Relaxed point defects in Y4Bi4Sn6RhAuO28 (P1)

Each is one defect in a periodic cell, named by the atoms that it adds and removes. Nearby atoms may have rearranged, and its site needn't be the most stable one. Unless it was free, the lattice is the bulk crystal's, which may come from another functional.

One O vacancy (Au2Bi8O55Rh2Sn12Y8, charge +2), loosely relaxed in r2SCAN:
87
Lattice="-7.4344 -0.0006 -7.3707 7.4387 0.0344 -7.3748 -0.0247 -10.5173 0.0057" pbc="T T T"
Sn -0.06 -5.126 -14.687
O -0.398 -6.402 -13.117
O 0.316 -3.836 -13.103
Au 1.855 -2.541 -12.873
Bi 1.897 -7.834 -12.756
Bi -1.888 -2.469 -12.772
O -0.372 -9.136 -12.651
O 0.281 -1.218 -12.614
O 1.804 -9.527 -11.141
O 1.82 -6.503 -11.118
O 1.868 -3.488 -11.069
O -1.899 -0.741 -11.136
Sn -3.789 -10.443 -10.97
Sn -0.053 -10.405 -11.026
Sn 3.641 -10.425 -11.006
O -1.944 -6.921 -11.005
Y -0.072 -5.232 -11.025
O -1.905 -4.008 -10.969
O 3.94 -9.121 -9.451
O 0.395 -1.141 -9.458
O -3.487 -9.155 -9.379
O -0.445 -9.183 -9.448
O -4.052 -1.218 -9.402
O 3.36 -1.203 -9.441
Sn -1.917 -7.8 -9.156
Sn 5.504 -7.783 -9.151
Sn -5.606 -2.559 -9.152
Sn 1.826 -2.557 -9.18
Bi -1.964 -2.762 -9.052
Bi 5.422 -2.736 -9.061
Bi 1.92 -7.653 -9.008
Bi -5.505 -7.566 -8.947
O -0.373 -6.458 -8.895
O 3.934 -6.453 -8.851
O -4.033 -3.878 -8.858
O 0.289 -3.891 -8.914
O 3.385 -3.895 -8.904
O -3.503 -6.474 -8.821
Y -3.63 -10.489 -7.359
Y -0.048 -10.404 -7.407
Y 3.645 -10.435 -7.367
Y 7.223 -10.442 -7.399
O -5.602 -5.971 -7.353
O 1.83 -6.047 -7.351
O 1.819 -9.181 -7.265
O -1.911 -8.712 -7.319
O 5.452 -8.703 -7.32
Sn -0.032 -5.179 -7.32
Rh -3.782 -5.135 -7.285
Rh 3.632 -5.147 -7.3
O -1.907 -4.277 -7.333
O 5.495 -4.26 -7.343
O 1.838 -1.657 -7.287
O -5.595 -1.559 -7.279
O -1.877 -1.13 -7.277
O 5.528 -1.121 -7.284
O -3.545 -6.5 -5.741
O 3.913 -6.451 -5.73
O -0.432 -6.387 -5.717
O -4.025 -3.911 -5.747
O 0.335 -3.884 -5.72
O 3.395 -3.912 -5.746
Sn -1.922 -7.797 -5.494
Sn 5.497 -7.777 -5.501
Au 1.855 -2.582 -5.483
Bi 1.877 -7.939 -5.368
Bi -1.822 -2.494 -5.398
O -3.51 -9.171 -5.263
O -0.388 -9.146 -5.199
O 3.936 -9.138 -5.184
O -4.063 -1.279 -5.231
O 0.296 -1.255 -5.21
O 3.362 -1.271 -5.207
O -1.906 -0.763 -3.766
O 1.799 -9.589 -3.681
Y -3.753 -5.215 -3.719
Y 3.679 -5.206 -3.716
O 1.875 -3.493 -3.668
Sn -0.06 -10.432 -3.619
O -1.947 -6.938 -3.626
Y -0.072 -5.253 -3.633
O -1.895 -4.023 -3.598
O 1.827 -6.484 -3.379
O -0.468 -9.227 -2.014
O 0.366 -1.167 -2.046
O -0.352 -6.504 -1.483
O 0.281 -3.885 -1.521

One Y vacancy (Au2Bi8O56Rh2Sn12Y7, charge -3), loosely relaxed in r2SCAN:
87
Lattice="-7.4344 -0.0006 -7.3707 7.4387 0.0344 -7.3748 -0.0247 -10.5173 0.0057" pbc="T T T"
O -0.399 -6.342 -13.082
O 0.353 -3.861 -13.111
Sn -1.903 -7.749 -12.854
Au 1.859 -2.56 -12.856
Bi 1.895 -7.855 -12.783
O -0.403 -9.135 -12.552
O 0.319 -1.231 -12.585
O 1.798 -9.593 -11.071
O 1.833 -3.492 -11.052
O -1.899 -0.753 -11.139
Sn -3.787 -10.461 -10.985
Sn -0.05 -10.434 -11.005
Sn 3.647 -10.429 -10.988
O -1.914 -6.881 -10.988
O 1.833 -6.382 -10.968
Y -0.05 -5.219 -11
Y 3.682 -5.181 -11.044
O -1.906 -4.008 -10.93
O 3.978 -8.952 -9.66
O 3.375 -1.373 -9.641
O -3.489 -9.158 -9.408
O -0.477 -9.22 -9.434
O -4.051 -1.223 -9.39
O 0.369 -1.176 -9.449
Sn -1.922 -7.811 -9.155
Sn 5.532 -7.753 -9.172
Sn 1.82 -2.569 -9.16
Bi -5.538 -7.633 -9.052
Bi -1.98 -2.739 -9.058
Sn -5.608 -2.564 -9.146
Bi 2.025 -7.775 -9.023
Bi 5.341 -2.555 -9.035
O -0.4 -6.475 -8.878
O -4.03 -3.896 -8.876
O 0.277 -3.919 -8.926
O 3.378 -3.891 -8.872
O -3.499 -6.477 -8.846
O 3.972 -6.437 -8.83
Y 0.038 -10.476 -7.372
Y -3.759 -10.423 -7.354
Y 7.243 -10.289 -7.383
O 1.845 -6.044 -7.359
O -5.64 -9.244 -7.277
O 1.743 -9.135 -7.28
O -1.969 -8.675 -7.316
O 5.758 -8.486 -7.323
O -5.612 -6.062 -7.341
Rh -3.794 -5.169 -7.295
Sn -0.027 -5.205 -7.336
Rh 3.641 -5.144 -7.3
Sn 7.378 -5.126 -7.33
O -1.921 -4.289 -7.341
O 5.5 -4.254 -7.344
O 1.594 -1.809 -7.279
O -5.553 -1.692 -7.273
O 5.636 -1.201 -7.291
O -1.879 -1.12 -7.271
O 3.939 -6.448 -5.753
O 3.378 -3.933 -5.752
O -3.531 -6.488 -5.731
O -0.465 -6.388 -5.746
O -4.04 -3.928 -5.741
O 0.301 -3.909 -5.727
Bi 2.002 -7.972 -5.455
Sn -1.927 -7.806 -5.486
Au 1.822 -2.623 -5.469
Bi 5.458 -2.401 -5.488
Bi -1.883 -2.494 -5.426
O -3.5 -9.173 -5.23
O -0.44 -9.189 -5.201
O -4.061 -1.278 -5.241
O 0.268 -1.295 -5.179
O 3.989 -8.995 -4.991
O 3.36 -1.412 -5.049
O 1.798 -9.655 -3.748
Y 3.685 -5.208 -3.695
O 1.88 -3.492 -3.65
O -1.901 -0.786 -3.735
Sn -0.064 -10.447 -3.633
O -1.913 -6.879 -3.642
Y -0.083 -5.235 -3.644
O -1.912 -3.991 -3.623
O 1.819 -6.362 -3.547
O -0.451 -9.188 -2.096
O 0.384 -1.16 -2.061
O -0.355 -6.439 -1.542
O 0.322 -3.899 -1.519

One Rh vacancy (Au2Bi8O56RhSn12Y8, charge -3), loosely relaxed in r2SCAN:
87
Lattice="-7.4344 -0.0006 -7.3707 7.4387 0.0344 -7.3748 -0.0247 -10.5173 0.0057" pbc="T T T"
Sn -0.006 -5.177 -14.687
O -0.49 -6.336 -13.091
O 0.395 -3.883 -13.096
Bi -1.858 -2.485 -12.791
Au 1.873 -2.529 -12.83
O -0.446 -9.188 -12.609
O 0.294 -1.251 -12.603
O -1.894 -0.759 -11.154
Sn -3.788 -10.456 -10.99
Sn -0.042 -10.412 -11.007
Sn 3.651 -10.419 -10.984
O 1.808 -9.596 -11.021
O -1.808 -6.943 -11.017
Y -0.09 -5.249 -11.002
O -1.88 -4.003 -11.005
O 1.859 -3.41 -11.036
O 1.806 -6.338 -10.923
Y -3.77 -5.2 -10.95
O -3.414 -9.224 -9.424
O -0.47 -9.189 -9.423
O 3.954 -9.106 -9.427
O -4.106 -1.17 -9.407
O 3.397 -1.203 -9.404
O 0.4 -1.137 -9.418
Sn -1.952 -7.789 -9.163
Sn 5.521 -7.768 -9.157
Sn -5.576 -2.583 -9.16
Sn 1.84 -2.548 -9.156
Bi 1.92 -7.633 -9.066
O -3.559 -6.555 -9.112
O -3.989 -3.835 -9.101
Bi 5.455 -2.701 -9.069
Bi -5.483 -7.59 -9.029
Bi -2.072 -2.779 -9.041
O -0.417 -6.45 -8.854
O 0.393 -3.95 -8.949
O 3.422 -3.855 -8.86
O 3.937 -6.468 -8.833
Y -3.761 -10.414 -7.368
Y -0.087 -10.419 -7.379
Y 3.675 -10.416 -7.355
Y 7.368 -10.351 -7.379
O -5.603 -9.234 -7.278
O 1.813 -9.231 -7.285
O -1.966 -8.658 -7.317
O 5.499 -8.674 -7.323
O -5.721 -6.282 -7.281
O 1.834 -6.043 -7.337
Sn -0.034 -5.141 -7.328
Rh 3.654 -5.148 -7.287
O 5.536 -4.254 -7.329
O -1.773 -4.089 -7.289
O -5.555 -1.695 -7.272
O 1.866 -1.658 -7.286
O -1.919 -1.124 -7.271
O 5.546 -1.103 -7.275
O -0.463 -6.379 -5.757
O 3.905 -6.486 -5.731
O 0.381 -3.905 -5.71
O 3.407 -3.901 -5.738
O -4.012 -3.789 -5.658
Sn -1.948 -7.796 -5.476
Sn 5.51 -7.78 -5.492
Bi -5.463 -7.739 -5.513
O -3.579 -6.584 -5.532
Bi -2 -2.61 -5.523
Au 1.854 -2.576 -5.486
Bi 1.876 -7.874 -5.403
O 0.315 -1.231 -5.25
O -3.44 -9.234 -5.219
O -0.414 -9.162 -5.216
O 3.945 -9.138 -5.198
O 3.381 -1.275 -5.222
O -4.106 -1.231 -5.212
O 1.795 -9.634 -3.758
Y -3.788 -5.174 -3.805
O 1.789 -3.456 -3.692
O -1.911 -0.786 -3.684
Sn -0.07 -10.465 -3.635
O -1.836 -6.953 -3.617
O 1.771 -6.372 -3.629
Y -0.089 -5.247 -3.646
O -1.91 -4.017 -3.577
O 0.385 -1.19 -2.051
O -0.487 -9.24 -2.049
O -0.448 -6.418 -1.529
O 0.34 -3.917 -1.499

One Bi vacancy (Au2Bi7O56Rh2Sn12Y8, charge -3), loosely relaxed in r2SCAN:
87
Lattice="-7.4344 -0.0006 -7.3707 7.4387 0.0344 -7.3748 -0.0247 -10.5173 0.0057" pbc="T T T"
Sn -0.022 -5.159 -14.692
O -0.45 -6.381 -13.116
O 0.343 -3.863 -13.111
Au 1.864 -2.577 -12.859
Bi -1.872 -2.453 -12.794
Bi 1.877 -7.872 -12.67
O -0.4 -9.131 -12.577
O 0.269 -1.249 -12.599
O 1.802 -9.673 -11.17
O -1.922 -0.765 -11.156
Sn -0.065 -10.421 -11.007
Sn 3.657 -10.429 -10.993
O -1.963 -6.926 -11.012
O 1.798 -6.395 -11.039
O -1.894 -3.995 -10.956
O 1.889 -3.456 -11.034
Y -0.06 -5.326 -10.912
Y 3.655 -5.295 -10.875
O -0.589 -9.26 -9.453
O 4.12 -9.223 -9.456
O 0.355 -1.17 -9.45
O -3.498 -9.141 -9.447
O -4.064 -1.219 -9.431
O 3.357 -1.209 -9.433
Sn -1.943 -7.791 -9.153
Sn 5.504 -7.768 -9.154
Sn -5.606 -2.564 -9.169
Sn 1.822 -2.541 -9.163
Bi -5.557 -7.672 -9.08
Bi 5.449 -2.699 -9.065
Bi -1.978 -2.734 -9.044
O -3.517 -6.468 -8.853
O -0.555 -6.358 -8.876
O -4.04 -3.891 -8.879
O 0.304 -3.881 -8.895
O 4.177 -6.282 -8.844
O 3.39 -3.846 -8.849
Y 3.66 -10.303 -7.461
Y -3.765 -10.417 -7.37
Y 7.358 -10.368 -7.399
Y -0.065 -10.332 -7.427
O -5.597 -6.047 -7.351
O 5.546 -4.247 -7.365
O -5.629 -9.273 -7.322
O 1.797 -9.244 -7.264
O -1.974 -8.695 -7.322
O 5.528 -8.676 -7.321
Rh -3.796 -5.159 -7.286
Sn -0.016 -5.189 -7.333
Rh 3.67 -5.128 -7.286
O -1.915 -4.26 -7.326
O -5.596 -1.697 -7.285
O 1.809 -1.67 -7.288
O -1.893 -1.134 -7.28
O 5.522 -1.102 -7.274
O 1.856 -5.949 -7.183
O 3.946 -6.456 -5.758
O -0.42 -6.421 -5.751
Bi 1.879 -7.728 -5.686
O -3.505 -6.472 -5.728
O -4.024 -3.932 -5.747
O 0.288 -3.868 -5.715
O 3.427 -3.911 -5.75
Sn -1.945 -7.792 -5.495
Sn 5.506 -7.789 -5.494
Au 1.84 -2.582 -5.486
Bi -1.862 -2.497 -5.425
O -3.48 -9.164 -5.196
O -0.453 -9.16 -5.225
O 3.968 -9.145 -5.234
O -4.054 -1.3 -5.223
O 3.366 -1.298 -5.208
O 0.25 -1.24 -5.225
Sn 3.617 -10.425 -3.652
O 1.788 -9.615 -3.708
Y 3.68 -5.21 -3.683
O 1.88 -3.473 -3.672
O -1.897 -0.805 -3.739
Sn -0.057 -10.416 -3.649
O -1.911 -6.937 -3.636
O 1.813 -6.36 -3.59
Y -0.083 -5.259 -3.642
O -1.918 -4.015 -3.579
O -0.42 -9.18 -2.06
O 0.356 -1.18 -2.064
O -0.323 -6.497 -1.514
O 0.3 -3.904 -1.539

One Au vacancy (AuBi8O56Rh2Sn12Y8, charge -5), loosely relaxed in r2SCAN:
87
Lattice="-7.4344 -0.0006 -7.3707 7.4387 0.0344 -7.3748 -0.0247 -10.5173 0.0057" pbc="T T T"
Sn -0.028 -5.123 -14.633
O -0.39 -6.471 -13.136
O 0.125 -3.903 -13.05
Bi 1.834 -7.862 -12.773
Bi -1.577 -2.48 -12.824
O 0.124 -1.123 -12.68
O -0.382 -9.06 -12.543
O 1.801 -9.621 -11.11
Y 0.086 -5.031 -11.104
Sn -3.789 -10.456 -10.99
Sn -0.06 -10.453 -11.046
Sn 3.659 -10.446 -11.038
O -2.007 -6.933 -11.006
O 1.83 -6.428 -10.953
O -1.917 -0.751 -11.032
O -1.876 -4.004 -10.938
O 1.825 -3.669 -10.899
O -0.456 -9.201 -9.462
O 3.955 -9.125 -9.464
O -4.021 -1.284 -9.509
O -3.496 -9.14 -9.432
O 0.388 -1.163 -9.449
O 3.36 -1.212 -9.443
Sn -1.924 -7.805 -9.165
Sn 1.831 -2.594 -9.219
Sn 5.527 -7.79 -9.147
Bi 1.932 -7.627 -9.057
Bi -1.981 -2.716 -9.077
Bi 5.442 -2.697 -9.07
Sn -5.594 -2.549 -9.103
Bi -5.525 -7.639 -9.017
O -3.517 -6.483 -8.886
O -0.365 -6.479 -8.86
O -4.021 -3.89 -8.868
O 3.945 -6.479 -8.814
O 0.244 -3.825 -8.791
O 3.432 -3.84 -8.805
Y 3.682 -10.454 -7.355
Y -0.093 -10.434 -7.378
O -1.903 -4.315 -7.372
O 5.5 -4.289 -7.388
O -5.602 -1.433 -7.439
O -5.63 -9.177 -7.269
O 1.815 -9.243 -7.268
O -1.864 -8.653 -7.315
O 5.416 -8.678 -7.313
O 1.831 -6.057 -7.344
O -5.589 -6.048 -7.309
Rh -3.732 -5.177 -7.283
Sn -0.036 -5.172 -7.305
Rh 3.647 -5.145 -7.288
O 1.846 -1.689 -7.323
O -1.916 -1.136 -7.335
O 5.552 -1.128 -7.333
Y -7.357 -0.073 -7.336
Y -3.88 -0.077 -7.273
O -3.493 -6.479 -5.741
O 3.902 -6.479 -5.733
O -0.414 -6.397 -5.716
O 0.405 -3.95 -5.685
O -3.881 -3.926 -5.726
O 3.378 -3.943 -5.718
Sn -1.932 -7.781 -5.48
Sn 5.507 -7.775 -5.493
Au 1.861 -2.564 -5.492
Bi -2.211 -2.526 -5.464
Bi 1.886 -7.895 -5.403
O -3.911 -1.166 -5.28
O 0.359 -1.157 -5.285
O 3.31 -1.181 -5.271
O -3.495 -9.066 -5.161
O -0.408 -9.146 -5.201
O 3.95 -9.143 -5.191
Y -3.866 -5.068 -3.84
O 1.799 -9.579 -3.689
Y 3.697 -5.184 -3.695
Sn -0.061 -10.455 -3.64
O -1.868 -6.935 -3.611
O 1.808 -6.376 -3.592
Y -0.073 -5.201 -3.64
O -1.921 -4.014 -3.568
O 1.89 -3.445 -3.65
O -1.886 -0.752 -3.622
O 0.32 -1.262 -2.166
O -0.422 -9.199 -2.05
O -0.379 -6.47 -1.46
O 0.327 -3.918 -1.504

One Au vacancy (AuBi8O56Rh2Sn12Y8, charge -4, atomic moments summing to 1 μB), loosely relaxed in r2SCAN:
87
Lattice="-7.4344 -0.0006 -7.3707 7.4387 0.0344 -7.3748 -0.0247 -10.5173 0.0057" pbc="T T T"
Sn -0.051 -5.119 -14.643
O -0.388 -6.463 -13.133
O 0.116 -3.893 -13.056
Bi 1.798 -7.9 -12.761
Bi -1.591 -2.486 -12.826
O 0.107 -1.112 -12.688
O -0.379 -9.043 -12.527
O 1.801 -9.63 -11.129
Y 3.598 -5.091 -11.12
Y 0.09 -5.03 -11.1
Sn -3.79 -10.453 -10.982
Sn -0.071 -10.455 -11.045
Sn 3.665 -10.448 -11.046
O -2.042 -6.938 -10.994
O 1.822 -6.447 -10.953
O -1.92 -0.757 -11
O -1.872 -3.998 -10.928
O 1.864 -3.691 -10.915
O -0.437 -9.199 -9.459
O 3.964 -9.136 -9.473
O -4.025 -1.288 -9.502
O 0.379 -1.182 -9.46
O 3.36 -1.217 -9.458
O -3.492 -9.133 -9.415
Sn -1.909 -7.806 -9.156
Sn 1.835 -2.601 -9.224
Sn 5.524 -7.792 -9.145
Bi -1.968 -2.687 -9.091
Bi 5.438 -2.699 -9.078
Sn -5.613 -2.54 -9.114
Bi -5.521 -7.654 -9.011
Bi 1.915 -7.641 -9.041
O -0.348 -6.483 -8.87
O -3.48 -6.463 -8.806
O 3.942 -6.469 -8.838
O -4.053 -3.895 -8.835
O 3.43 -3.854 -8.818
O 0.243 -3.833 -8.809
Y -0.086 -10.414 -7.377
O -1.919 -4.333 -7.398
O 5.489 -4.281 -7.392
O -5.612 -1.443 -7.434
Y 3.682 -10.455 -7.348
O -5.639 -9.181 -7.279
O 1.82 -9.24 -7.257
O -1.833 -8.655 -7.312
O 5.409 -8.675 -7.309
O 1.832 -6.061 -7.344
O -5.583 -5.987 -7.316
Sn -0.036 -5.179 -7.31
Rh -3.751 -5.149 -7.26
Rh 3.646 -5.148 -7.293
O 1.848 -1.695 -7.326
O -1.904 -1.13 -7.323
O 5.55 -1.143 -7.349
Y -7.364 -0.073 -7.349
Y -3.886 -0.081 -7.283
O -3.498 -6.468 -5.751
O -3.865 -3.977 -5.769
O 3.901 -6.47 -5.733
O -0.413 -6.397 -5.716
O 0.402 -3.944 -5.702
O 3.37 -3.937 -5.728
Sn -1.929 -7.782 -5.484
Sn 5.501 -7.769 -5.49
Au 1.86 -2.564 -5.494
Bi 1.893 -7.879 -5.404
Bi -2.129 -2.453 -5.441
O -3.903 -1.197 -5.284
O 0.35 -1.173 -5.277
O 3.296 -1.172 -5.265
O -3.493 -9.078 -5.178
O -0.403 -9.145 -5.196
O 3.954 -9.142 -5.183
O 1.805 -9.559 -3.661
Y 3.701 -5.172 -3.707
O 1.883 -3.445 -3.651
O -1.875 -0.767 -3.674
Sn -0.05 -10.442 -3.639
O -1.884 -6.936 -3.614
O 1.822 -6.372 -3.573
Y -0.07 -5.196 -3.644
O -1.929 -4.014 -3.602
O 0.304 -1.251 -2.161
O -0.417 -9.188 -2.052
O -0.371 -6.476 -1.46
O 0.306 -3.912 -1.515

One Sn vacancy (Au2Bi8O56Rh2Sn11Y8, charge -4), loosely relaxed in r2SCAN:
87
Lattice="-7.4344 -0.0006 -7.3707 7.4387 0.0344 -7.3748 -0.0247 -10.5173 0.0057" pbc="T T T"
Sn -0.051 -5.157 -14.695
O -0.458 -6.382 -13.113
O 0.359 -3.866 -13.102
Au 1.872 -2.547 -12.862
Bi 1.948 -7.877 -12.785
Bi -1.917 -2.458 -12.8
O -0.386 -9.113 -12.575
O 0.275 -1.223 -12.611
O 1.82 -9.624 -11.139
O 1.977 -3.428 -11.066
O -1.905 -0.747 -11.147
Sn 3.674 -10.455 -10.983
Sn -0.054 -10.424 -11.011
O -2.051 -6.918 -11.009
O 1.85 -6.353 -11.006
Y -3.735 -5.196 -11.041
Y 3.704 -5.197 -11.029
O -1.916 -3.995 -11.025
Y -0.06 -5.215 -10.943
O -0.51 -9.247 -9.43
O 4.021 -9.207 -9.401
O -3.452 -9.112 -9.428
O -4.119 -1.158 -9.41
O 3.349 -1.241 -9.407
O 0.423 -1.11 -9.429
O 0.197 -3.825 -9.151
Sn 1.791 -2.597 -9.152
Sn -1.882 -7.754 -9.146
Sn 5.489 -7.779 -9.148
Bi -5.508 -7.691 -9.081
O -0.264 -6.543 -9.11
Bi 5.416 -2.651 -9.093
Sn -5.596 -2.556 -9.148
Bi 1.735 -7.503 -8.988
Bi -1.796 -2.846 -9.014
O -4.086 -3.926 -8.914
O 3.365 -3.904 -8.88
O -3.463 -6.448 -8.819
O 3.979 -6.415 -8.837
Y -3.742 -10.486 -7.362
Y -0.071 -10.398 -7.365
Y 7.358 -10.37 -7.378
Y 3.658 -10.337 -7.339
O -5.599 -9.261 -7.284
O 1.765 -9.193 -7.289
O -1.902 -8.653 -7.314
O 5.511 -8.669 -7.311
O -5.62 -6.094 -7.347
O 1.89 -6.129 -7.279
Rh 3.642 -5.171 -7.281
Rh -3.813 -5.122 -7.301
O -2.018 -4.181 -7.289
O 5.516 -4.218 -7.336
O -5.599 -1.659 -7.283
O 1.775 -1.693 -7.276
O -1.85 -1.15 -7.289
O 5.525 -1.082 -7.292
O -3.474 -6.457 -5.76
O 3.935 -6.434 -5.726
O -4.06 -3.946 -5.743
O 3.367 -3.917 -5.728
Bi 1.725 -7.601 -5.557
O 0.267 -3.824 -5.626
Bi -1.743 -2.707 -5.558
Sn -1.881 -7.77 -5.477
Sn 5.485 -7.78 -5.479
O -0.259 -6.548 -5.467
Au 1.819 -2.582 -5.462
O -0.476 -9.255 -5.219
O 4.012 -9.199 -5.232
O -3.463 -9.15 -5.199
O 3.379 -1.274 -5.233
O -4.078 -1.246 -5.248
O 0.314 -1.227 -5.212
Y -0.011 -5.171 -3.717
O 1.879 -3.454 -3.652
Sn -0.064 -10.444 -3.612
Sn 3.631 -10.417 -3.631
O 1.784 -9.617 -3.627
O -2.099 -6.978 -3.608
O -1.895 -4.029 -3.577
O -1.893 -0.803 -3.633
O 1.849 -6.352 -3.543
O -0.432 -9.176 -2.039
O 0.333 -1.195 -2.03
O -0.398 -6.476 -1.517
O 0.305 -3.884 -1.497

One interstitial Y atom (Au2Bi8O56Rh2Sn12Y9, charge +3), loosely relaxed in r2SCAN:
89
Lattice="-7.4344 -0.0006 -7.3707 7.4387 0.0344 -7.3748 -0.0247 -10.5173 0.0057" pbc="T T T"
O 0.398 -3.731 -13.347
O -0.311 -6.263 -13.096
Bi -1.886 -2.529 -12.857
Sn -1.885 -7.742 -12.848
Bi 1.79 -8.296 -12.62
O 0.28 -1.176 -12.625
O -0.357 -9.095 -12.453
O 1.919 -3.429 -11.191
O -1.931 -0.811 -11.118
O 1.793 -9.764 -11.025
O -1.877 -6.965 -10.953
O -1.888 -3.998 -11
Sn 3.707 -10.473 -10.94
Sn -0.094 0.018 -10.944
O 1.852 -6.196 -10.824
Y -0.273 -5.379 -10.653
Y 3.918 -5.313 -10.479
O -4.074 -1.218 -9.46
O -3.512 -9.163 -9.44
O -0.461 -9.249 -9.368
O 3.966 -9.196 -9.356
O 0.309 -1.278 -9.437
O 3.374 -1.272 -9.433
Sn 1.824 -2.611 -9.208
Bi 5.526 -2.529 -9.161
Sn -1.958 -7.88 -9.108
Sn 5.547 -7.893 -9.116
Bi -1.959 -2.613 -9.139
Bi -5.531 -7.617 -9.039
O -4.009 -3.858 -9.022
Bi 1.89 -7.687 -8.917
O -3.47 -6.473 -8.893
O 0.327 -3.976 -8.908
O 3.362 -3.91 -8.833
O -0.403 -6.568 -8.739
O 3.992 -6.572 -8.646
O -5.63 -5.857 -7.555
Rh -3.718 -5.068 -7.475
Sn 7.227 -5.113 -7.48
Y -3.75 -10.436 -7.401
O -1.883 -4.241 -7.41
O -5.604 -1.562 -7.372
Y 3.641 -10.473 -7.311
Y -0.085 -10.429 -7.312
O 1.804 -9.209 -7.256
O -2.034 -8.716 -7.263
O 5.635 -8.697 -7.26
O 1.831 -6.078 -7.287
Sn -0.036 -5.182 -7.265
O 5.444 -4.203 -7.334
O 1.834 -1.655 -7.324
O -1.906 -1.159 -7.302
O 5.544 -1.124 -7.301
O -5.637 -9.258 -7.163
Rh 3.634 -5.145 -7.228
O -4.018 -3.719 -5.984
O -3.498 -6.323 -5.776
O -0.461 -6.372 -5.668
O 3.976 -6.428 -5.683
O 3.385 -3.876 -5.743
O 0.318 -3.847 -5.743
Au -5.573 -2.421 -5.585
Sn -1.985 -7.746 -5.468
Au 1.843 -2.553 -5.523
Bi -1.895 -2.547 -5.49
Bi 1.873 -7.914 -5.353
Y -5.469 -5.319 -5.432
O 3.365 -1.267 -5.256
O -4.046 -1.187 -5.262
O 0.281 -1.23 -5.271
O -0.436 -9.127 -5.204
O 3.983 -9.125 -5.202
O -3.505 -9.136 -5.095
Sn -0.057 -10.444 -3.673
Sn 3.64 -10.446 -3.65
O 1.798 -9.614 -3.749
Y -0.009 -5.155 -3.693
Y 3.653 -5.161 -3.713
O 1.837 -3.468 -3.718
O -1.88 -0.844 -3.701
O -2.035 -7.008 -3.56
O -1.897 -4.005 -3.6
O 1.819 -6.408 -3.53
O -0.409 -9.248 -2.065
O 0.321 -1.212 -2.105
Sn 1.822 -2.562 -1.844
O -0.411 -6.504 -1.56
O 0.235 -3.86 -1.62
Y -0.08 -10.45 -0.066

One interstitial Y atom (Au2Bi8O56Rh2Sn12Y9, charge +2, atomic moments summing to 0.9 μB), loosely relaxed in r2SCAN:
89
Lattice="-7.4344 -0.0006 -7.3707 7.4387 0.0344 -7.3748 -0.0247 -10.5173 0.0057" pbc="T T T"
O 0.359 -3.715 -13.32
O -0.322 -6.264 -13.094
Bi -1.823 -2.498 -12.859
Sn -1.895 -7.729 -12.848
O 0.05 -1.088 -12.679
Bi 1.798 -8.259 -12.617
O -0.357 -9.015 -12.413
O 1.961 -3.423 -11.182
O 1.787 -9.808 -11.084
Sn -0.151 -10.489 -10.96
Sn 3.711 -10.482 -10.954
O -1.886 -6.949 -10.953
O -1.874 -3.996 -11.005
O -1.976 -0.815 -11.026
O 1.867 -6.187 -10.852
Y -0.263 -5.385 -10.674
Y 3.924 -5.31 -10.475
O 0.311 -1.281 -9.462
O -3.52 -9.171 -9.421
O -0.455 -9.248 -9.377
O 3.95 -9.188 -9.371
O 3.372 -1.266 -9.43
O -4.097 -1.218 -9.44
Sn -5.612 -2.565 -9.175
Bi -1.962 -2.601 -9.159
Sn 1.829 -2.614 -9.223
Bi 5.529 -2.517 -9.17
Sn -1.961 -7.885 -9.117
Sn 5.546 -7.896 -9.114
Bi -5.536 -7.615 -9.034
O -3.997 -3.861 -9.003
Bi 1.893 -7.701 -8.932
O -3.49 -6.497 -8.939
O 0.355 -3.994 -8.921
O -0.395 -6.578 -8.752
O 3.364 -3.914 -8.832
O 3.992 -6.575 -8.65
O -5.618 -5.852 -7.537
Rh -3.666 -5.113 -7.476
Sn 7.222 -5.109 -7.456
Y -3.763 -10.444 -7.386
Y 7.354 -10.423 -7.414
O -1.841 -4.275 -7.449
Y 3.624 -10.486 -7.312
Y -0.094 -10.439 -7.308
O 1.795 -9.204 -7.269
O -2.012 -8.723 -7.27
O 5.614 -8.703 -7.255
O 1.839 -6.104 -7.292
Sn -0.012 -5.193 -7.275
O 5.438 -4.199 -7.333
O 1.829 -1.667 -7.331
O -5.621 -1.532 -7.348
O -1.912 -1.162 -7.32
O 5.519 -1.126 -7.341
O -5.644 -9.24 -7.158
Rh 3.632 -5.146 -7.228
O -3.858 -3.817 -5.99
O -3.497 -6.387 -5.808
O -0.446 -6.381 -5.671
O 3.961 -6.43 -5.679
O 0.346 -3.87 -5.742
O 3.361 -3.89 -5.734
Au -5.581 -2.385 -5.552
Sn -1.973 -7.757 -5.469
Bi -1.955 -2.584 -5.512
Au 1.843 -2.55 -5.517
Bi 1.871 -7.904 -5.352
Y -5.43 -5.235 -5.44
O -3.968 -1.224 -5.257
O 0.314 -1.201 -5.275
O 3.338 -1.234 -5.26
O -0.436 -9.136 -5.199
O 3.979 -9.121 -5.185
O -3.497 -9.141 -5.101
Sn -0.056 -10.454 -3.663
O 1.786 -9.588 -3.718
Y 3.659 -5.15 -3.708
Y 0.002 -5.136 -3.698
O 1.837 -3.452 -3.7
O -1.871 -0.845 -3.661
Sn 3.613 -10.446 -3.635
O -2.03 -7.012 -3.56
O -1.892 -4.012 -3.612
O 1.816 -6.404 -3.54
O -0.413 -9.248 -2.059
O 0.314 -1.222 -2.094
O 0.243 -3.868 -1.606
O -0.417 -6.5 -1.544
